Relaxed point defects in Au3Ag2Sc5O10 (Cmcm)

Each is one defect in a periodic cell, named by the atoms that it adds and removes. Nearby atoms may have rearranged, and its site needn't be the most stable one. Unless it was free, the lattice is the bulk crystal's, which may come from another functional.

N in place of one O atom (Ag12Au18NO59Sc30, charge +1), loosely relaxed in r2SCAN:
120
Lattice="8.0474 8.3607 0 8.0474 -8.3607 0 0 0 -12.2986" pbc="T T T"
Sc 4.861 2.769 -12.269
Sc 9.69 5.53 -12.268
Sc 6.433 -5.48 -12.249
Sc 3.183 0.005 -12.244
Sc 9.676 -0.036 -12.241
Sc 12.966 0.053 -12.2
Sc 6.473 5.52 -12.195
O 6.328 -3.622 -11.337
O 1.575 -0.951 -11.322
O 4.799 -0.915 -11.283
O 8.031 -0.944 -11.256
O 14.555 -0.95 -11.287
O 6.444 1.83 -11.323
O 9.665 1.812 -11.306
O 3.189 1.902 -11.348
O 11.283 4.638 -11.269
O 4.779 4.668 -11.26
O 9.05 -4.291 -11.17
O 11.334 -0.968 -11.249
O 12.876 1.899 -11.235
O 8.075 4.609 -11.232
N 8.294 -5.637 -11.094
Au 3.224 1.872 -9.292
Au 8.144 -6.213 -9.204
Ag 6.338 -3.676 -9.236
Ag 9.845 -3.67 -9.249
Au 11.298 -0.955 -9.204
Ag 1.607 -0.933 -9.23
Au 4.807 -0.924 -9.243
Au 8.053 -0.939 -9.224
Ag 14.497 -0.945 -9.191
Ag 6.425 1.826 -9.227
Ag 9.685 1.834 -9.203
Au 12.871 1.859 -9.197
Au 8.055 4.628 -9.202
Au 11.273 4.634 -9.227
Au 4.807 4.655 -9.217
O 8.031 -6.536 -7.188
O 4.823 -0.931 -7.209
O 8.064 -0.913 -7.199
O 11.281 -0.931 -7.169
O 12.855 1.842 -7.17
O 3.249 1.86 -7.242
O 8.045 4.647 -7.182
O 11.279 4.636 -7.191
O 4.814 4.651 -7.186
O 6.441 -3.735 -7.143
O 9.68 -3.707 -7.124
O 1.597 -0.953 -7.143
O 14.484 -0.946 -7.109
O 6.455 1.842 -7.138
O 9.655 1.834 -7.111
Sc 6.435 -5.588 -6.164
Sc 9.666 -5.586 -6.21
Sc 4.864 -2.796 -6.163
Sc 8.056 -2.79 -6.174
Sc 3.195 -0.005 -6.196
Sc 6.433 -0.004 -6.161
Sc 4.865 2.775 -6.168
Sc 9.67 5.569 -6.155
Sc 11.232 -2.789 -6.119
Sc 9.666 -0.007 -6.122
Sc 12.909 -0.004 -6.118
Sc 8.049 2.779 -6.13
Sc 11.236 2.779 -6.135
Sc 6.433 5.562 -6.146
Sc 8.047 8.357 -6.138
O 8.061 -4.669 -5.169
O 6.446 -1.848 -5.194
O 1.628 0.944 -5.202
O 6.433 3.719 -5.155
O 9.655 3.728 -5.159
O 4.818 -4.653 -5.117
O 11.281 -4.678 -5.131
O 3.239 -1.859 -5.129
O 12.868 -1.874 -5.094
O 9.648 -1.848 -5.133
O 4.81 0.917 -5.127
O 8.041 0.906 -5.092
O 11.282 0.918 -5.079
O 14.49 0.938 -5.131
O 8.052 6.477 -5.101
Au 8.013 -4.634 -3.166
Au 4.806 -4.65 -3.086
Au 11.3 -4.626 -3.111
Au 3.214 -1.858 -3.093
Ag 6.41 -1.834 -3.116
Au 12.909 -1.841 -3.072
Ag 1.644 0.863 -3.13
Au 4.811 0.927 -3.088
Au 8.063 0.891 -3.066
Ag 6.425 3.712 -3.055
Ag 9.686 3.71 -3.073
Au 8.044 6.453 -3.085
Ag 9.66 -1.884 -3.023
Au 11.301 0.896 -3.04
Ag 14.479 0.996 -3.014
O 7.968 -4.598 -1.169
O 4.793 -4.647 -1.05
O 11.343 -4.569 -1.069
O 3.174 -1.838 -1.053
O 6.422 -1.828 -1.025
O 12.97 -1.807 -1.03
O 1.571 0.858 -1.034
O 4.797 0.932 -1.045
O 8.08 0.87 -1.034
O 11.318 0.872 -0.995
O 6.447 3.729 -0.953
O 9.658 3.706 -0.979
O 8.04 6.409 -1.049
O 9.664 -1.959 -0.879
O 14.577 1.002 -0.866
Sc 9.683 -5.598 -0.394
Sc 11.41 -2.703 -0.161
Sc 4.807 -2.764 -0.08
Sc 8.064 8.207 -0.131
Sc 7.948 -2.79 -0.017
Sc 6.42 -0.001 -0.018
Sc 8.061 2.748 -0.021
Sc 11.24 2.768 -0.01

N in place of one O atom (Ag12Au18NO59Sc30, atomic moments summing to 0.9 μB), loosely relaxed in r2SCAN:
120
Lattice="8.0474 8.3607 0 8.0474 -8.3607 0 0 0 -12.2986" pbc="T T T"
Sc 6.428 0.016 -12.244
Sc 4.873 2.775 -12.225
Sc 8.031 2.777 -12.23
O 8.048 -6.493 -11.263
O 6.443 -3.737 -11.325
O 9.651 -3.734 -11.335
O 4.786 -0.955 -11.254
O 1.603 -0.943 -11.325
O 11.283 -0.925 -11.265
O 14.489 -0.938 -11.321
O 9.693 1.832 -11.309
O 3.192 1.853 -11.253
O 12.867 1.86 -11.266
O 11.283 4.643 -11.264
O 4.799 4.688 -11.253
O 8.073 -0.947 -11.248
N 6.445 1.84 -11.217
O 8.059 4.693 -11.241
Au 8.059 -6.495 -9.237
Ag 6.414 -3.728 -9.24
Ag 9.669 -3.719 -9.248
Ag 1.63 -0.952 -9.237
Ag 14.463 -0.952 -9.234
Au 4.809 -0.934 -9.222
Au 8.053 -0.907 -9.225
Au 11.272 -0.919 -9.234
Ag 6.417 1.824 -9.214
Ag 9.664 1.844 -9.221
Au 3.235 1.857 -9.224
Au 12.871 1.856 -9.234
Au 8.046 4.642 -9.218
Au 11.276 4.636 -9.233
Au 4.81 4.657 -9.22
O 8.048 -6.49 -7.208
O 9.65 -3.728 -7.152
O 4.816 -0.921 -7.183
O 8.038 -0.904 -7.197
O 11.275 -0.922 -7.198
O 3.242 1.863 -7.189
O 12.858 1.861 -7.197
O 4.816 4.64 -7.182
O 8.041 4.646 -7.189
O 11.277 4.647 -7.195
O 6.438 -3.728 -7.148
O 14.487 -0.952 -7.141
O 1.607 -0.947 -7.142
O 6.438 1.843 -7.122
O 9.642 1.846 -7.128
Sc 6.43 -5.575 -6.162
Sc 9.663 -5.572 -6.161
Sc 4.859 -2.788 -6.155
Sc 8.044 -2.786 -6.164
Sc 11.233 -2.79 -6.16
Sc 12.906 -0.002 -6.16
Sc 11.233 2.786 -6.153
Sc 9.661 5.572 -6.151
Sc 8.046 8.359 -6.163
Sc 3.187 -0.002 -6.149
Sc 6.427 -0.002 -6.126
Sc 9.66 0.001 -6.148
Sc 4.855 2.785 -6.127
Sc 8.045 2.784 -6.125
Sc 6.428 5.57 -6.14
O 6.441 -1.854 -5.169
O 9.649 -1.849 -5.184
O 1.601 0.943 -5.184
O 14.488 0.942 -5.184
O 9.656 3.73 -5.164
O 4.814 -4.653 -5.124
O 8.045 -4.657 -5.123
O 11.27 -4.646 -5.116
O 3.232 -1.866 -5.121
O 12.854 -1.862 -5.12
O 4.808 0.922 -5.098
O 8.047 0.911 -5.092
O 11.282 0.922 -5.121
O 6.438 3.728 -5.146
O 8.047 6.491 -5.112
Au 4.818 -4.651 -3.086
Au 8.044 -4.659 -3.092
Au 11.272 -4.643 -3.076
Au 3.233 -1.861 -3.084
Au 12.861 -1.856 -3.082
Ag 6.419 -1.844 -3.073
Ag 9.671 -1.846 -3.092
Ag 1.63 0.937 -3.091
Au 4.817 0.93 -3.055
Au 8.05 0.918 -3.055
Au 11.281 0.925 -3.084
Ag 14.463 0.939 -3.089
Ag 9.676 3.725 -3.069
Au 8.046 6.494 -3.082
Ag 6.413 3.714 -3.043
O 4.821 -4.657 -1.052
O 8.04 -4.668 -1.066
O 3.236 -1.864 -1.051
O 11.285 0.918 -1.051
O 8.045 6.489 -1.055
O 11.268 -4.644 -1.046
O 6.441 -1.863 -0.987
O 12.863 -1.859 -1.049
O 9.65 -1.842 -1.002
O 1.603 0.934 -1
O 4.813 0.927 -1.023
O 8.041 0.918 -1.03
O 14.489 0.937 -0.995
O 6.443 3.725 -0.956
O 9.667 3.735 -0.983
Sc 6.432 -5.58 -0.01
Sc 9.664 -5.575 -0.032
Sc 4.864 -2.789 -0.02
Sc 8.043 -2.79 -0.026
Sc 11.232 -2.791 -0.025
Sc 3.189 -0.002 -0.01
Sc 9.662 0 -0.009
Sc 12.907 -0.001 -0.004
Sc 11.234 2.787 -0.021
Sc 6.43 5.57 -0.007
Sc 9.666 5.569 -0.019
Sc 8.049 8.357 -0.009

N in place of one O atom (Ag24Au36NO119Sc60, charge -1), loosely relaxed in r2SCAN:
240
Lattice="-16.0949 0 0 0 -16.7213 0 -8.0474 -8.3607 12.2986" pbc="T T T"
Sc -12.911 -16.719 0.003
Sc -9.663 -16.719 0.007
Sc -6.43 -16.72 0.006
Sc -3.183 -16.719 0.004
Sc -8.047 -13.934 0.004
Sc -16.094 -11.153 0.002
Sc -9.661 -11.146 0.005
Sc -6.432 -11.146 0.004
Sc -14.478 -8.361 0.005
Sc -11.235 -8.36 0.009
Sc -8.047 -8.361 0.008
Sc -4.859 -8.36 0.008
Sc -1.616 -8.361 0.006
Sc -16.095 -5.576 0.003
Sc -12.906 -5.573 0.007
Sc -9.664 -5.573 0.013
Sc -6.43 -5.573 0.012
Sc -3.188 -5.574 0.007
Sc -11.235 -2.785 0.009
Sc -8.047 -2.785 0.007
Sc -4.859 -2.786 0.008
Sc -16.094 -16.683 0.069
Sc -14.51 -13.954 0.079
Sc -1.584 -13.954 0.08
O -12.818 -14.868 1.048
O -9.647 -14.876 0.983
O -6.446 -14.877 0.982
O -3.276 -14.868 1.048
O -11.275 -12.066 1.04
O -4.819 -12.066 1.04
O -14.476 -12.048 0.988
O -1.617 -12.048 0.988
O -16.094 -9.266 1.049
O -12.858 -9.279 1.04
O -9.651 -9.301 0.99
O -6.443 -9.301 0.989
O -3.236 -9.279 1.04
O -14.488 -6.515 0.986
O -11.28 -6.496 1.049
O -4.814 -6.497 1.048
O -1.606 -6.515 0.987
O -16.094 -3.709 1.047
O -12.858 -3.714 1.041
O -9.65 -3.729 0.991
O -6.444 -3.729 0.99
O -3.237 -3.715 1.041
O -14.462 -0.97 0.985
O -1.632 -0.971 0.986
O -11.273 -0.928 1.043
O -4.821 -0.928 1.042
N -16.094 -14.855 1.099
O -8.046 -12.061 1.052
O -8.047 -6.489 1.058
O -8.047 -0.916 1.052
Ag -17.715 -17.63 3.08
Ag -14.474 -17.629 3.08
Au -11.275 -17.647 3.08
Au -8.047 -17.638 3.08
Au -4.821 -17.647 3.08
Au -16.095 -14.852 3.079
Au -12.847 -14.862 3.085
Ag -9.681 -14.87 3.075
Ag -6.412 -14.869 3.075
Au -3.247 -14.862 3.085
Ag -17.713 -12.111 3.082
Ag -14.477 -12.112 3.082
Au -11.276 -12.069 3.077
Au -8.048 -12.064 3.079
Au -4.819 -12.068 3.077
Au -16.095 -9.272 3.078
Au -12.863 -9.283 3.077
Ag -9.678 -9.3 3.082
Ag -6.415 -9.3 3.081
Au -3.232 -9.283 3.077
Ag -17.723 -6.51 3.078
Ag -14.463 -6.51 3.078
Au -11.278 -6.498 3.084
Au -8.048 -6.491 3.087
Au -4.817 -6.497 3.084
Au -16.095 -3.704 3.076
Au -12.864 -3.71 3.078
Ag -9.679 -3.724 3.083
Ag -6.414 -3.724 3.082
Au -3.232 -3.71 3.077
O -11.28 -17.644 5.119
O -8.047 -17.637 5.109
O -4.814 -17.645 5.119
O -19.328 -14.857 5.127
O -12.862 -14.857 5.127
O -11.282 -12.072 5.116
O -8.047 -12.063 5.108
O -4.813 -12.072 5.116
O -19.329 -9.283 5.115
O -16.094 -9.276 5.108
O -12.86 -9.283 5.115
O -11.279 -6.496 5.122
O -8.047 -6.489 5.117
O -4.815 -6.496 5.122
O -19.329 -3.709 5.115
O -16.094 -3.701 5.107
O -12.86 -3.709 5.115
O -17.698 -17.661 5.179
O -14.49 -17.661 5.18
O -9.652 -14.878 5.171
O -6.442 -14.878 5.171
O -16.095 -14.848 5.16
O -17.7 -12.094 5.181
O -14.489 -12.094 5.181
O -9.651 -9.302 5.175
O -6.442 -9.303 5.176
O -17.7 -6.514 5.171
O -14.489 -6.515 5.172
O -9.652 -3.733 5.176
O -6.442 -3.733 5.176
Sc -17.711 -8.36 6.15
Sc -17.71 -19.508 6.151
Sc -14.478 -19.508 6.152
Sc -11.235 -19.509 6.152
Sc -8.047 -19.511 6.155
Sc -4.858 -19.509 6.153
Sc -19.283 -16.722 6.156
Sc -16.094 -16.713 6.163
Sc -12.906 -16.722 6.158
Sc -9.662 -16.721 6.152
Sc -6.431 -16.721 6.153
Sc -17.704 -13.939 6.166
Sc -14.485 -13.94 6.166
Sc -11.234 -13.935 6.154
Sc -8.047 -13.936 6.151
Sc -4.86 -13.936 6.155
Sc -19.282 -11.148 6.152
Sc -16.095 -11.148 6.156
Sc -12.907 -11.148 6.153
Sc -9.663 -11.15 6.153
Sc -6.431 -11.15 6.154
Sc -14.478 -8.361 6.151
Sc -11.235 -8.362 6.154
Sc -8.047 -8.362 6.16
Sc -4.859 -8.362 6.155
Sc -19.282 -5.572 6.152
Sc -16.094 -5.572 6.152
Sc -12.907 -5.572 6.153
Sc -9.662 -5.575 6.164
Sc -6.432 -5.575 6.165
O -17.699 -21.354 7.133
O -14.489 -21.354 7.133
O -9.652 -18.567 7.132
O -6.442 -18.567 7.133
O -17.711 -15.787 7.149
O -14.478 -15.787 7.15
O -9.65 -12.993 7.133
O -6.444 -12.993 7.134
O -17.701 -10.202 7.134
O -14.487 -10.202 7.134
O -9.653 -7.422 7.142
O -6.441 -7.422 7.143
O -11.283 -21.372 7.19
O -8.047 -21.38 7.206
O -4.811 -21.372 7.191
O -19.329 -18.589 7.189
O -16.095 -18.6 7.199
O -12.859 -18.589 7.19
O -11.276 -15.799 7.192
O -8.047 -15.807 7.197
O -4.818 -15.8 7.192
O -19.335 -13.008 7.194
O -16.095 -13.007 7.214
O -12.853 -13.008 7.194
O -11.279 -10.224 7.189
O -8.047 -10.236 7.197
O -4.814 -10.224 7.189
O -19.328 -7.437 7.187
O -16.095 -7.445 7.196
O -12.86 -7.437 7.188
Au -20.902 -21.367 9.23
Ag -17.724 -21.356 9.227
Ag -14.466 -21.356 9.226
Au -11.288 -21.365 9.23
Au -8.046 -21.366 9.242
Au -19.321 -18.581 9.227
Au -16.095 -18.594 9.229
Au -12.868 -18.581 9.227
Ag -9.678 -18.572 9.226
Ag -6.419 -18.572 9.226
Au -20.911 -15.796 9.23
Ag -17.73 -15.787 9.238
Ag -14.46 -15.786 9.239
Au -11.276 -15.796 9.23
Au -8.046 -15.805 9.227
Au -19.327 -13.01 9.232
Au -16.094 -13.012 9.24
Au -12.861 -13.01 9.232
Ag -9.678 -13.001 9.227
Ag -6.418 -13.001 9.227
Au -20.905 -10.227 9.226
Ag -17.725 -10.209 9.229
Ag -14.464 -10.21 9.228
Au -11.283 -10.228 9.226
Au -8.049 -10.245 9.228
Au -19.318 -7.439 9.225
Au -16.093 -7.445 9.226
Au -12.869 -7.44 9.225
Ag -9.68 -7.421 9.24
Ag -6.416 -7.42 9.24
O -19.319 -24.162 11.262
O -16.095 -24.168 11.255
O -12.869 -24.163 11.261
O -22.523 -24.144 11.326
O -9.666 -24.144 11.326
O -20.885 -21.36 11.262
O -11.302 -21.36 11.262
O -8.047 -21.37 11.265
O -17.692 -21.345 11.319
O -14.497 -21.346 11.318
O -22.535 -18.556 11.317
O -19.316 -18.574 11.263
O -16.094 -18.588 11.258
O -12.871 -18.574 11.263
O -9.653 -18.555 11.317
O -20.904 -15.797 11.267
O -17.697 -15.775 11.328
O -14.491 -15.776 11.328
O -11.284 -15.797 11.266
O -8.047 -15.807 11.255
O -22.534 -13.005 11.319
O -19.324 -13.013 11.27
O -16.095 -13.021 11.267
O -12.864 -13.013 11.269
O -9.655 -13.005 11.319
O -8.047 -10.26 11.252
O -20.898 -10.231 11.262
O -17.698 -10.207 11.323
O -14.491 -10.208 11.322
O -11.29 -10.231 11.262
Sc -19.286 -22.292 12.292
Sc -12.902 -22.292 12.29
Sc -20.953 -19.513 12.288
Sc -11.235 -19.513 12.288
Sc -22.53 -11.146 12.29
Sc -9.659 -11.146 12.291
